Relaxed structures: amorphous SiO2/HfO2 with an oxide layer of 75% P and 25% Mg

Each slab has the added oxide between SiO2 below and HfO2 above. Learned potentials melted, quenched and relaxed it. DFT then relaxed only its middle, for up to 12 steps.

A slab (Hf24Mg2O113P6Si24), relaxed in r2SCAN:
169
Lattice="10.5 0 0 0 10.5 0 0 0 30" pbc="T T F"
O 7.371 4.934 5.379
O 4.651 5.591 5.351
O 1.428 1.684 5.626
O 9.384 2.866 5.62
O 2.756 3.813 5.587
O 6.246 7.569 5.565
O 9.777 0.232 5.89
Si 6.162 5.963 5.868
O 4.251 1.66 6.053
Si 10.389 1.69 6.194
O 6.855 2.518 6.23
Si 8.045 3.649 6.207
Si 3.29 5.213 6.169
O 2.093 6.323 6.182
O 6.211 10.37 6.191
Si 2.782 2.344 6.275
O 8.3 8.687 6.339
O 0.492 8.458 6.529
Si 6.706 8.83 6.511
Si 5.757 1.38 6.666
Si 9.676 9.382 6.774
Si 1.117 7.121 7.22
O 6.214 5.723 7.473
O 8.59 4.231 7.647
O 3.717 4.89 7.699
O 10.267 6.33 7.706
O 10.495 1.789 7.826
O 2.528 2.356 7.893
O 6.161 8.542 8.008
O 5.701 1.542 8.279
O 9.468 9.701 8.345
O 0.676 4.146 8.511
Si 9.78 4.975 8.472
Si 5.046 5.304 8.505
O 2.06 7.514 8.491
Si 1.121 2.605 8.667
O 5.344 3.993 9.36
O 4.864 6.642 9.394
Si 5.924 7.88 9.505
Si 5.482 2.403 9.625
Si 9.81 9.778 9.908
O 9.351 5.122 9.998
Si 1.68 7.972 10.02
O 0.881 9.4 10.023
O 1.246 2.228 10.199
O 4.216 1.761 10.4
O 7.117 7.172 10.419
O 5.334 9.06 10.439
O 9.259 0.669 10.576
O 6.725 2.416 10.673
O 0.859 6.732 10.662
O 9.101 8.626 10.761
O 2.937 8.219 10.938
Si 10.36 5.592 11.197
Si 8.252 7.523 11.529
Si 4.245 8.819 11.648
Si 1.204 2.758 11.731
O 0.743 4.342 11.758
Si 3.957 1.421 11.977
Si 9.191 1.15 12.136
O 9.227 6.344 12.109
O 3.88 10.31 12.229
Si 6.563 2.795 12.261
O 0.035 1.935 12.442
O 2.613 2.273 12.38
O 4.771 7.637 12.615
O 6.394 4.339 12.697
O 5.249 1.982 12.79
O 7.941 2.015 12.806
O 7.66 8.164 12.939
O 9.203 10.305 13.03
Hf 5.201 5.869 13.462
O 3.497 4.822 13.68
Si 8.359 9.258 13.89
O 1.265 4.385 14.726
O 9.814 2.91 14.774
O 7.354 10.224 14.764
O 9.484 8.566 14.909
P 2.817 4.611 15.063
Mg 8.426 1.678 15.178
O 5.549 6.297 15.222
O 5.181 9.074 15.235
O 9.433 5.257 15.376
P 10.393 4.056 15.509
O 5.607 1.182 15.653
P 6.007 10.245 15.698
O 9.778 0.414 15.79
O 3.363 3.448 15.816
O 2.918 5.931 15.777
O 1.224 9.384 15.814
P 10.175 9.519 16.002
O 3.026 0.554 16.18
O 0.685 6.902 16.653
O 7.431 7.337 16.707
Mg 4.148 1.999 16.832
Hf 9.258 6.658 16.812
P 2.35 9.93 16.848
O 8.04 2.265 16.922
Hf 5.547 7.626 16.9
O 0.226 3.851 16.991
O 3.223 8.69 17.092
O 6.411 9.816 17.127
O 9.749 8.858 17.307
Hf 2.368 6.742 17.563
O 4.434 6.212 18.023
O 1.547 10.393 18.113
P 8.09 1.853 18.364
O 8.716 0.446 18.642
O 9.185 5.869 18.611
O 6.605 1.618 18.794
O 3.828 1.654 18.766
O 1.626 5.423 18.858
O 5.847 8.058 18.974
Hf 0.005 4.123 19.059
O 1.707 8.026 19.12
O 8.819 2.928 19.18
Hf 6.937 9.728 19.184
Hf 10.444 9.26 19.374
O 8.463 8.535 19.613
O 1.265 2.878 19.769
Hf 2.086 1.152 19.868
Hf 5.139 5.757 19.93
O 5.201 3.809 20.012
Hf 5.175 1.823 20.35
Hf 1.553 6.63 20.539
Hf 8.735 6.726 20.485
O 0.442 0.154 20.582
O 6.509 0.18 20.826
O 10.375 5.35 20.836
O 6.989 5.844 20.801
O 10.446 7.899 20.832
O 3.431 5.914 20.887
O 3.589 0.587 20.98
O 1.705 1.605 22.579
O 5.199 1.604 22.573
O 8.708 1.607 22.571
O 1.705 6.854 22.576
O 5.202 6.855 22.575
O 8.706 6.858 22.573
O 1.703 4.332 22.769
O 5.2 4.333 22.764
O 8.702 4.335 22.766
O 1.705 9.581 22.767
O 5.201 9.583 22.771
O 8.705 9.587 22.767
Hf 3.453 0.201 23.064
Hf 6.953 0.2 23.058
Hf 10.456 0.203 23.06
Hf 3.451 5.453 23.06
Hf 6.951 5.452 23.059
Hf 10.452 5.452 23.059
Hf 1.702 2.868 24.161
Hf 5.201 2.867 24.154
Hf 8.702 2.866 24.154
Hf 1.703 8.117 24.158
Hf 5.202 8.116 24.159
Hf 8.704 8.119 24.155
O 3.454 1.578 24.533
O 6.954 1.577 24.524
O 10.453 1.577 24.53
O 3.452 6.827 24.531
O 6.954 6.827 24.527
O 10.453 6.829 24.527
O 3.453 4.019 24.587
O 6.95 4.016 24.58
O 10.45 4.018 24.584
O 3.451 9.268 24.591
O 6.953 9.268 24.584
O 10.453 9.27 24.585

A slab (Hf24Mg2O113P6Si24), relaxed in r2SCAN:
169
Lattice="10.5 0 0 0 10.5 0 0 0 30" pbc="T T F"
O 0.847 8.879 5.197
O 0.932 1.259 5.413
O 0.265 6.257 5.524
O 2.784 7.264 5.54
Si 1.23 7.497 5.968
Si 0.783 10.255 6.048
O 1.045 3.868 6.118
O 5.348 8.243 6.15
O 8.918 4.305 6.186
O 4.71 5.647 6.277
Si 10.377 4.962 6.431
Si 4.135 7.156 6.396
Si 1.398 2.364 6.542
O 9.794 10.191 6.645
O 8.168 1.87 6.768
O 2.973 2.084 6.843
O 4.761 0.127 6.934
O 6.418 3.913 6.964
Si 7.937 3.423 7.141
O 7.31 9.97 7.149
O 2.071 10.156 7.067
Si 5.804 9.42 7.218
Si 8.584 0.428 7.392
Si 3.33 0.616 7.473
Si 5.347 4.935 7.593
O 1.03 7.616 7.597
O 0.608 2.029 7.923
O 10.328 5.417 7.993
O 3.703 7.353 7.955
O 4.253 4.157 8.502
O 5.888 6.121 8.615
O 8.192 3.64 8.715
O 5.713 8.797 8.721
Si 0.256 6.779 8.762
O 9.165 0.664 8.914
Si 4.938 7.411 9.012
O 3.46 0.611 9.081
Si 10.462 1.534 9.305
O 9.394 7.417 9.373
O 2.478 2.91 9.925
O 1.254 6.424 9.987
O 1.042 0.665 10.117
Si 3.814 3.823 10.054
Si 2.53 1.291 10.228
O 10.102 2.806 10.223
Si 8.739 3.657 10.252
O 4.485 7.595 10.508
O 8.994 5.169 10.748
Si 8.941 6.793 10.814
O 3.569 5.195 10.887
O 4.794 2.957 11.029
O 7.442 7.203 11.199
O 7.882 2.921 11.467
Si 1.141 6.647 11.582
Si 3.945 6.583 11.618
O 3.079 1.081 11.709
O 10.162 7.287 11.82
O 5.582 0.76 12.087
O 2.541 7.281 12.111
Si 4.412 1.875 12.237
O 1.132 5.26 12.492
O 8.056 0.402 12.561
O 5.201 6.444 12.637
Si 6.62 7.271 12.615
Si 8.244 2.009 12.763
O 6.22 8.818 12.76
Si 6.557 10.346 12.93
O 9.72 2.337 13.334
O 4.222 2.398 13.71
O 7.651 6.81 13.741
O 7.193 2.322 14.044
P 1.055 5.329 14.046
O 10.25 6.008 14.415
O 1.08 3.846 14.459
O 6.338 0.093 14.568
O 2.233 6.065 14.66
Si 10.264 2.891 14.771
O 6.443 4.739 14.785
Hf 8.364 5.599 15.114
P 6.896 1.373 15.266
O 9.116 3.811 15.412
Mg 3.97 2.215 15.574
O 0.341 1.777 15.729
O 9.123 9.003 15.743
O 8.181 1.067 15.992
P 5.569 4.966 15.997
O 4.22 4.234 16.11
O 5.138 6.461 16.113
O 1.174 9.748 16.218
O 5.877 1.879 16.279
O 3.242 8.475 16.289
O 3.341 0.559 16.47
Hf 3.156 6.451 16.471
Hf 9.97 0.256 16.611
O 8.705 6.653 16.778
P 2.591 9.794 16.802
P 8.685 8.209 16.974
O 6.53 4.698 17.199
O 1.69 5.008 17.161
O 7.233 8.601 17.356
O 9.666 8.592 18.131
O 3.017 6.861 18.425
O 2.349 9.653 18.361
O 9.691 0.652 18.478
O 0.051 3.703 18.571
P 1.11 4.829 18.552
O 4.947 10.083 18.711
O 4.813 3.037 18.758
Hf 6.009 1.335 18.913
O 0.439 6.206 18.947
O 5.649 6.603 19.07
Mg 1.318 8.046 19.072
Hf 6.252 4.605 19.173
Hf 6.352 8.559 19.168
O 7.402 2.713 19.413
O 2.242 4.48 19.593
O 7.297 10.437 19.673
O 8.099 5.032 19.811
Hf 9.231 10.069 20.016
Hf 9.305 3.154 20.145
O 7.969 8.045 20.146
O 2.491 1.316 20.205
Hf 3.899 6.743 20.207
Hf 3.485 10.061 20.198
Hf 3.497 2.955 20.308
Hf 9.352 6.581 20.317
O 2.591 8.291 20.55
O 10.428 8.422 20.643
O 5.029 1.363 20.688
O 4.829 4.804 20.711
O 9.991 1.383 20.816
O 5.036 8.421 20.75
O 10.3 4.774 20.903
O 3.827 3.108 22.377
O 9.074 3.106 22.373
O 3.822 6.6 22.379
O 9.072 6.6 22.38
O 3.825 10.099 22.38
O 9.074 10.097 22.378
O 1.1 3.102 22.573
O 6.351 3.101 22.569
O 1.097 6.601 22.582
O 6.349 6.6 22.576
O 1.1 10.099 22.576
O 6.35 10.1 22.573
Hf 5.238 1.351 22.862
Hf 10.488 1.351 22.86
Hf 5.234 4.85 22.861
Hf 10.485 4.851 22.866
Hf 5.235 8.348 22.863
Hf 10.485 8.351 22.869
Hf 2.572 3.102 23.96
Hf 7.822 3.102 23.957
Hf 2.571 6.599 23.965
Hf 7.82 6.599 23.963
Hf 2.571 10.099 23.964
Hf 7.82 10.099 23.961
O 3.865 1.353 24.332
O 9.114 1.353 24.327
O 9.114 4.85 24.337
O 3.863 4.85 24.335
O 3.862 8.35 24.334
O 9.112 8.351 24.339
O 1.425 1.352 24.387
O 6.675 1.353 24.386
O 1.422 4.849 24.392
O 6.672 4.849 24.386
O 1.422 8.353 24.396
O 6.672 8.351 24.389
